Relaxed structures from a DFT study of interstitial B at the Lomer edge dislocation in Si (Fd-3m)

They can include metastable forms and reference structures, such as a clean host or a free molecule. Learned potentials proposed many of the starting structures, and made any amorphous part.

The defect in the dipole's cell (BSi560, charge +1), relaxed in r2SCAN:
561
Lattice="19.118 -19.3038 -1.9265 19.1181 19.3038 1.9234 0 0 15.3992" pbc="T T T"
Si 19.159 -17.244 -0.001
Si 21.188 -15.866 -0.002
Si 17.339 -15.841 -0.002
Si 15.882 -11.676 -0.001
Si 19.615 -11.742 -0.001
Si 23.46 -11.738 -0.002
Si 12.109 -11.556 -0.001
Si 21.542 -10.351 -0.002
Si 25.443 -10.379 -0.002
Si 10.187 -10.276 0
Si 14.037 -10.293 -0.001
Si 17.774 -10.317 -0.001
Si 8.272 -6.455 0
Si 12.115 -6.461 -0.001
Si 15.826 -6.306 0
Si 19.532 -6.195 -0.002
Si 23.4 -6.178 -0.004
Si 27.358 -6.058 -0.005
Si 31.284 -6.056 -0.004
Si 10.196 -5.226 0
Si 6.489 -5.007 0
Si 13.901 -5.014 0
Si 17.583 -4.813 -0.001
Si 21.402 -4.813 -0.002
Si 25.3 -4.761 -0.008
Si 33.333 -4.741 -0.003
Si 29.326 -4.605 -0.009
Si 9.007 -1.233 0
Si 11.391 -1.236 0
Si 5.405 -0.756 0.001
Si 14.996 -0.757 0
Si 1.528 -0.702 0.001
Si 18.889 -0.694 0.007
Si 22.755 -0.676 0.015
Si 35.886 -0.663 -0.001
Si 31.94 -0.552 -0.002
Si 18.831 -18.589 1.924
Si 17.556 -14.487 1.922
Si 21.378 -14.497 1.922
Si 19.513 -13.11 1.922
Si 23.383 -13.14 1.922
Si 15.807 -12.99 1.922
Si 10.19 -8.996 1.925
Si 14.042 -9.007 1.923
Si 17.777 -8.982 1.924
Si 21.546 -8.96 1.923
Si 25.447 -8.946 1.923
Si 29.313 -8.94 1.923
Si 8.261 -7.728 1.925
Si 12.124 -7.736 1.924
Si 15.889 -7.62 1.924
Si 19.626 -7.563 1.923
Si 23.469 -7.579 1.923
Si 27.377 -7.5 1.923
Si 10.197 -3.981 1.925
Si 6.584 -3.707 1.925
Si 13.811 -3.713 1.924
Si 17.4 -3.454 1.923
Si 21.227 -3.444 1.923
Si 25.186 -3.372 1.923
Si 33.46 -3.346 1.923
Si 29.338 -3.156 1.923
Si 8.51 -2.466 1.924
Si 11.888 -2.469 1.925
Si 4.983 -2.089 1.925
Si 15.413 -2.093 1.924
Si 19.217 -2.052 1.924
Si 23.084 -2.046 1.923
Si 27.109 -1.961 1.923
Si 35.559 -2.018 1.923
Si 31.561 -1.906 1.923
Si 24.898 1.508 1.923
Si 7.93 1.899 1.925
Si 12.455 1.898 1.924
Si 3.917 2.026 1.925
Si 16.464 2.032 1.924
Si 20.349 2.097 1.924
Si 34.45 2.105 1.922
Si 27.395 2.341 1.923
Si 30.891 2.503 1.923
Si 10.191 3.109 1.925
B 23.791 3.068 1.923
Si 6.03 3.343 1.924
Si 14.349 3.346 1.925
Si 18.302 3.451 1.924
Si 21.976 3.722 1.924
Si 32.843 3.733 1.922
Si 29.109 3.94 1.923
Si 25.53 3.961 1.923
Si 8.252 7.475 1.924
Si 12.129 7.477 1.924
Si 16.034 7.574 1.925
Si 19.859 7.598 1.924
Si 23.606 7.657 1.923
Si 27.367 7.773 1.923
Si 10.191 8.916 1.924
Si 14.053 8.931 1.924
Si 17.938 8.981 1.925
Si 21.711 9.01 1.923
Si 25.449 9.04 1.923
Si 23.678 13.012 1.924
Si 16.107 13.142 1.924
Si 19.971 13.123 1.924
Si 18.105 14.507 1.924
Si 21.923 14.502 1.924
Si 19.185 -17.247 3.848
Si 21.203 -15.866 3.847
Si 17.375 -15.842 3.848
Si 15.88 -11.679 3.847
Si 19.615 -11.742 3.847
Si 23.459 -11.739 3.847
Si 12.101 -11.568 3.838
Si 21.542 -10.351 3.847
Si 25.443 -10.379 3.848
Si 14.03 -10.301 3.842
Si 17.772 -10.319 3.848
Si 12.116 -6.462 3.849
Si 15.826 -6.305 3.848
Si 19.532 -6.196 3.848
Si 23.4 -6.178 3.85
Si 10.196 -5.226 3.849
Si 6.49 -5.007 3.85
Si 13.901 -5.015 3.848
Si 17.583 -4.813 3.847
Si 21.402 -4.813 3.849
Si 33.333 -4.741 3.85
Si 9.008 -1.232 3.848
Si 11.392 -1.235 3.849
Si 5.405 -0.755 3.849
Si 14.996 -0.757 3.847
Si 1.527 -0.701 3.849
Si 18.889 -0.695 3.841
Si 22.756 -0.676 3.831
Si 35.885 -0.662 3.846
Si 31.939 -0.551 3.847
Si 12.855 0.55 3.848
Si 7.541 0.55 3.849
Si 3.593 0.673 3.85
Si 16.808 0.676 3.845
Si 20.702 0.738 3.839
Si 34.07 0.765 3.849
Si 30.486 1.247 3.847
Si 10.189 4.569 3.849
Si 6.159 4.739 3.849
Si 14.215 4.741 3.85
Si 32.994 5.027 3.847
Si 29.263 5.215 3.836
Si 8.225 6.029 3.849
Si 12.151 6.031 3.85
Si 31.196 6.453 3.832
Si 23.607 11.702 3.849
Si 12.133 11.806 3.85
Si 19.87 11.759 3.85
Si 18.285 15.875 3.85
Si 22.113 15.856 3.849
Si 20.301 17.258 3.849
Si 10.192 -10.272 3.853
Si 8.273 -6.456 3.851
Si 27.358 -6.058 3.851
Si 31.284 -6.056 3.85
Si 25.3 -4.761 3.854
Si 29.326 -4.605 3.855
Si 26.8 -0.696 3.934
Si 28.112 1.2 3.871
Si 18.102 4.819 3.852
Si 21.856 4.939 3.913
Si 25.59 5.108 3.939
Si 16.101 6.173 3.85
Si 19.912 6.272 3.881
Si 23.65 6.372 3.869
Si 27.393 6.519 3.864
Si 21.717 10.343 3.851
Si 25.452 10.319 3.851
Si 14.059 10.363 3.85
Si 17.947 10.365 3.853
Si 16.028 11.743 3.851
Si 24.722 0.541 4.023
Si 18.84 -18.588 5.774
Si 17.567 -14.485 5.772
Si 21.384 -14.497 5.772
Si 19.52 -13.108 5.772
Si 23.387 -13.14 5.772
Si 15.816 -12.99 5.773
Si 10.193 -8.995 5.779
Si 14.04 -9.012 5.768
Si 17.777 -8.983 5.773
Si 21.545 -8.962 5.772
Si 25.446 -8.947 5.774
Si 29.313 -8.941 5.774
Si 8.263 -7.727 5.778
Si 12.127 -7.735 5.775
Si 15.887 -7.624 5.77
Si 19.625 -7.564 5.773
Si 23.467 -7.581 5.774
Si 27.376 -7.502 5.775
Si 10.198 -3.98 5.773
Si 6.585 -3.705 5.773
Si 13.812 -3.712 5.772
Si 17.4 -3.453 5.77
Si 21.229 -3.437 5.77
Si 25.185 -3.37 5.784
Si 33.461 -3.342 5.773
Si 29.356 -3.171 5.801
Si 8.51 -2.465 5.773
Si 11.889 -2.468 5.774
Si 4.984 -2.086 5.774
Si 15.413 -2.091 5.772
Si 19.215 -2.046 5.769
Si 23.08 -2.028 5.775
Si 27.141 -1.996 5.845
Si 35.56 -2.015 5.772
Si 31.566 -1.901 5.779
Si 7.935 1.899 5.774
Si 12.454 1.896 5.773
Si 3.928 2.025 5.774
Si 16.46 2.023 5.772
Si 20.315 2.058 5.773
Si 24.122 2.09 5.767
Si 34.506 2.099 5.771
Si 27.624 2.462 5.781
Si 30.991 2.48 5.771
Si 10.193 3.108 5.774
Si 6.036 3.343 5.774
Si 14.349 3.343 5.773
Si 18.296 3.444 5.773
Si 22.115 3.471 5.755
Si 25.71 3.715 5.792
Si 32.912 3.725 5.771
Si 29.299 3.99 5.775
Si 8.253 7.475 5.774
Si 12.129 7.477 5.775
Si 16.034 7.573 5.777
Si 19.85 7.613 5.804
Si 23.602 7.671 5.796
Si 27.372 7.782 5.793
Si 10.191 8.915 5.775
Si 14.053 8.93 5.776
Si 17.93 8.989 5.788
Si 21.706 9.018 5.783
Si 25.451 9.045 5.782
Si 23.679 13.012 5.775
Si 16.108 13.142 5.777
Si 19.972 13.123 5.776
Si 18.106 14.507 5.775
Si 21.923 14.502 5.775
Si 19.189 -17.246 7.699
Si 21.206 -15.865 7.698
Si 17.38 -15.84 7.698
Si 15.885 -11.678 7.699
Si 19.617 -11.742 7.698
Si 23.461 -11.74 7.697
Si 12.118 -11.552 7.699
Si 21.543 -10.352 7.697
Si 25.444 -10.382 7.697
Si 10.191 -10.281 7.699
Si 14.042 -10.29 7.699
Si 17.776 -10.317 7.699
Si 8.276 -6.45 7.699
Si 12.119 -6.459 7.698
Si 15.824 -6.309 7.697
Si 19.532 -6.194 7.696
Si 23.395 -6.182 7.7
Si 27.355 -6.059 7.702
Si 31.288 -6.062 7.707
Si 10.2 -5.223 7.699
Si 6.491 -5.004 7.699
Si 13.903 -5.012 7.698
Si 17.581 -4.814 7.696
Si 21.402 -4.81 7.698
Si 25.292 -4.766 7.705
Si 33.33 -4.737 7.699
Si 29.332 -4.617 7.716
Si 9.006 -1.234 7.699
Si 11.389 -1.237 7.699
Si 5.407 -0.756 7.7
Si 14.984 -0.761 7.698
Si 1.533 -0.701 7.7
Si 18.859 -0.708 7.697
Si 22.731 -0.672 7.697
Si 35.896 -0.663 7.697
Si 26.684 -0.568 7.704
Si 31.958 -0.547 7.7
Si 12.849 0.549 7.699
Si 7.543 0.55 7.699
Si 3.597 0.674 7.7
Si 16.793 0.671 7.698
Si 20.669 0.713 7.697
Si 24.54 0.756 7.702
Si 34.088 0.769 7.698
Si 28.124 1.233 7.705
Si 30.504 1.245 7.699
Si 10.193 4.568 7.699
Si 6.163 4.739 7.699
Si 14.223 4.738 7.699
Si 18.117 4.811 7.699
Si 21.934 4.821 7.693
Si 25.602 5.036 7.704
Si 33.006 5.027 7.696
Si 29.302 5.24 7.699
Si 8.228 6.028 7.699
Si 12.157 6.029 7.699
Si 16.113 6.167 7.699
Si 19.976 6.204 7.698
Si 23.676 6.325 7.698
Si 27.388 6.482 7.7
Si 31.223 6.475 7.697
Si 21.717 10.347 7.707
Si 25.455 10.321 7.707
Si 14.059 10.362 7.701
Si 17.945 10.369 7.711
Si 16.026 11.745 7.706
Si 23.609 11.704 7.702
Si 12.133 11.805 7.703
Si 19.869 11.761 7.703
Si 18.286 15.879 7.698
Si 22.114 15.859 7.698
Si 20.301 17.261 7.698
Si 18.84 -18.588 9.624
Si 17.567 -14.485 9.624
Si 21.384 -14.497 9.623
Si 19.52 -13.108 9.623
Si 23.387 -13.14 9.623
Si 15.816 -12.99 9.625
Si 10.194 -8.993 9.619
Si 14.041 -9.011 9.629
Si 17.778 -8.98 9.624
Si 21.543 -8.964 9.623
Si 25.445 -8.95 9.623
Si 29.314 -8.945 9.622
Si 8.264 -7.727 9.621
Si 12.128 -7.734 9.623
Si 15.888 -7.621 9.627
Si 19.626 -7.56 9.623
Si 23.465 -7.585 9.623
Si 27.376 -7.507 9.622
Si 10.197 -3.981 9.625
Si 6.584 -3.706 9.625
Si 13.809 -3.714 9.624
Si 17.393 -3.458 9.622
Si 21.221 -3.439 9.623
Si 25.168 -3.359 9.622
Si 33.46 -3.341 9.623
Si 29.324 -3.134 9.623
Si 8.508 -2.466 9.624
Si 11.887 -2.468 9.625
Si 4.984 -2.087 9.625
Si 15.408 -2.093 9.623
Si 19.205 -2.053 9.623
Si 23.067 -2.029 9.623
Si 35.562 -2.015 9.623
Si 27.068 -1.918 9.623
Si 31.564 -1.899 9.623
Si 7.936 1.898 9.624
Si 12.454 1.896 9.624
Si 3.931 2.025 9.625
Si 16.458 2.023 9.624
Si 20.316 2.056 9.623
Si 24.107 2.099 9.623
Si 34.513 2.102 9.622
Si 27.617 2.475 9.622
Si 30.998 2.482 9.623
Si 10.194 3.108 9.624
Si 6.038 3.343 9.624
Si 14.349 3.342 9.624
Si 18.297 3.439 9.624
Si 22.121 3.466 9.624
Si 25.699 3.725 9.623
Si 32.918 3.727 9.622
Si 29.304 3.991 9.623
Si 8.255 7.473 9.624
Si 12.133 7.474 9.624
Si 16.041 7.568 9.623
Si 19.882 7.57 9.624
Si 23.609 7.637 9.623
Si 27.376 7.76 9.623
Si 10.194 8.912 9.624
Si 14.06 8.925 9.623
Si 17.953 8.963 9.624
Si 21.72 8.999 9.623
Si 25.453 9.024 9.623
Si 23.679 13.019 9.623
Si 16.104 13.15 9.624
Si 19.97 13.13 9.624
Si 18.103 14.512 9.624
Si 21.923 14.507 9.623
Si 19.185 -17.247 11.549
Si 21.203 -15.866 11.548
Si 17.375 -15.841 11.549
Si 15.88 -11.678 11.55
Si 19.614 -11.743 11.549
Si 23.459 -11.74 11.548
Si 21.541 -10.353 11.549
Si 25.442 -10.382 11.548
Si 10.192 -10.271 11.544
Si 17.772 -10.317 11.549
Si 8.273 -6.456 11.548
Si 12.116 -6.461 11.549
Si 19.532 -6.193 11.549
Si 23.395 -6.182 11.545
Si 27.356 -6.059 11.543
Si 31.289 -6.063 11.538
Si 10.196 -5.226 11.549
Si 6.49 -5.007 11.549
Si 13.901 -5.014 11.55
Si 21.402 -4.809 11.548
Si 25.292 -4.766 11.54
Si 33.334 -4.742 11.545
Si 29.333 -4.617 11.529
Si 9.006 -1.234 11.549
Si 11.389 -1.236 11.55
Si 14.985 -0.761 11.549
Si 18.858 -0.708 11.549
Si 22.731 -0.672 11.548
Si 35.896 -0.662 11.547
Si 26.684 -0.569 11.542
Si 31.958 -0.546 11.545
Si 12.849 0.549 11.549
Si 7.543 0.55 11.55
Si 3.597 0.674 11.55
Si 16.794 0.671 11.549
Si 20.669 0.712 11.548
Si 24.54 0.756 11.545
Si 34.088 0.769 11.546
Si 28.124 1.232 11.539
Si 30.504 1.246 11.547
Si 10.193 4.567 11.549
Si 6.163 4.738 11.549
Si 14.223 4.738 11.549
Si 18.117 4.811 11.548
Si 25.602 5.036 11.541
Si 33.006 5.027 11.548
Si 29.302 5.24 11.547
Si 8.228 6.028 11.549
Si 12.157 6.028 11.549
Si 16.113 6.168 11.549
Si 19.976 6.204 11.55
Si 23.676 6.325 11.548
Si 27.387 6.482 11.546
Si 31.222 6.475 11.548
Si 21.718 10.347 11.539
Si 25.455 10.322 11.539
Si 14.064 10.355 11.548
Si 17.946 10.369 11.538
Si 16.027 11.745 11.543
Si 23.609 11.705 11.544
Si 12.14 11.792 11.549
Si 19.87 11.761 11.544
Si 18.286 15.878 11.549
Si 22.114 15.859 11.549
Si 20.302 17.261 11.549
Si 12.101 -11.568 11.559
Si 14.03 -10.3 11.555
Si 15.827 -6.304 11.551
Si 17.583 -4.81 11.551
Si 5.407 -0.756 11.55
Si 1.533 -0.701 11.55
Si 21.934 4.82 11.554
Si 29.356 -3.172 13.444
Si 27.141 -1.997 13.4
Si 19.851 7.613 13.444
Si 18.831 -18.59 13.473
Si 17.556 -14.487 13.474
Si 21.378 -14.497 13.473
Si 19.513 -13.11 13.474
Si 23.383 -13.14 13.473
Si 15.807 -12.99 13.475
Si 10.189 -8.996 13.473
Si 14.042 -9.007 13.474
Si 17.777 -8.982 13.473
Si 21.545 -8.961 13.472
Si 25.446 -8.947 13.471
Si 29.313 -8.941 13.471
Si 8.26 -7.728 13.474
Si 12.124 -7.736 13.474
Si 15.889 -7.62 13.474
Si 19.625 -7.563 13.473
Si 23.467 -7.581 13.471
Si 27.376 -7.502 13.47
Si 10.197 -3.981 13.474
Si 6.584 -3.707 13.475
Si 13.811 -3.712 13.475
Si 17.401 -3.451 13.477
Si 21.229 -3.437 13.476
Si 25.185 -3.37 13.46
Si 33.463 -3.344 13.471
Si 8.509 -2.466 13.474
Si 11.888 -2.469 13.475
Si 4.983 -2.088 13.475
Si 15.412 -2.091 13.474
Si 19.216 -2.045 13.478
Si 23.081 -2.028 13.47
Si 35.561 -2.016 13.472
Si 31.568 -1.903 13.466
Si 7.935 1.899 13.475
Si 12.454 1.897 13.475
Si 3.928 2.025 13.475
Si 16.46 2.023 13.475
Si 20.315 2.058 13.473
Si 24.122 2.089 13.48
Si 34.506 2.1 13.472
Si 27.623 2.462 13.463
Si 30.99 2.48 13.474
Si 10.193 3.108 13.475
Si 6.036 3.343 13.474
Si 14.349 3.343 13.475
Si 18.296 3.444 13.475
Si 22.115 3.471 13.492
Si 25.71 3.715 13.453
Si 32.912 3.725 13.474
Si 29.299 3.99 13.471
Si 8.252 7.473 13.474
Si 12.129 7.475 13.474
Si 16.035 7.571 13.472
Si 23.602 7.671 13.45
Si 27.372 7.783 13.452
Si 10.191 8.913 13.474
Si 14.055 8.926 13.474
Si 17.931 8.989 13.46
Si 21.706 9.018 13.464
Si 25.451 9.045 13.464
Si 23.679 13.013 13.471
Si 16.109 13.142 13.472
Si 19.972 13.123 13.472
Si 18.106 14.507 13.473
Si 21.924 14.503 13.473
Si 24.722 0.541 15.224
Si 26.801 -0.697 15.311
Si 21.856 4.939 15.334
Si 25.59 5.108 15.306
Si 7.541 0.55 15.399
Si 12.855 0.549 15.399
Si 3.593 0.673 15.4
Si 16.808 0.676 15.401
Si 20.702 0.738 15.407
Si 34.071 0.764 15.395
Si 28.112 1.2 15.373
Si 30.486 1.246 15.398
Si 10.19 4.568 15.399
Si 6.159 4.739 15.399
Si 14.216 4.741 15.399
Si 18.103 4.819 15.396
Si 32.994 5.028 15.397
Si 29.263 5.215 15.409
Si 8.225 6.028 15.399
Si 12.152 6.03 15.399
Si 16.102 6.172 15.399
Si 19.913 6.272 15.366
Si 23.65 6.372 15.377
Si 27.393 6.52 15.381
Si 31.195 6.454 15.412
Si 21.717 10.343 15.396
Si 25.452 10.319 15.395
Si 14.059 10.362 15.397
Si 17.947 10.365 15.395
Si 16.029 11.743 15.397
Si 23.607 11.703 15.397
Si 12.133 11.805 15.396
Si 19.87 11.759 15.398
Si 18.286 15.876 15.399
Si 22.114 15.856 15.399
Si 20.302 17.26 15.398
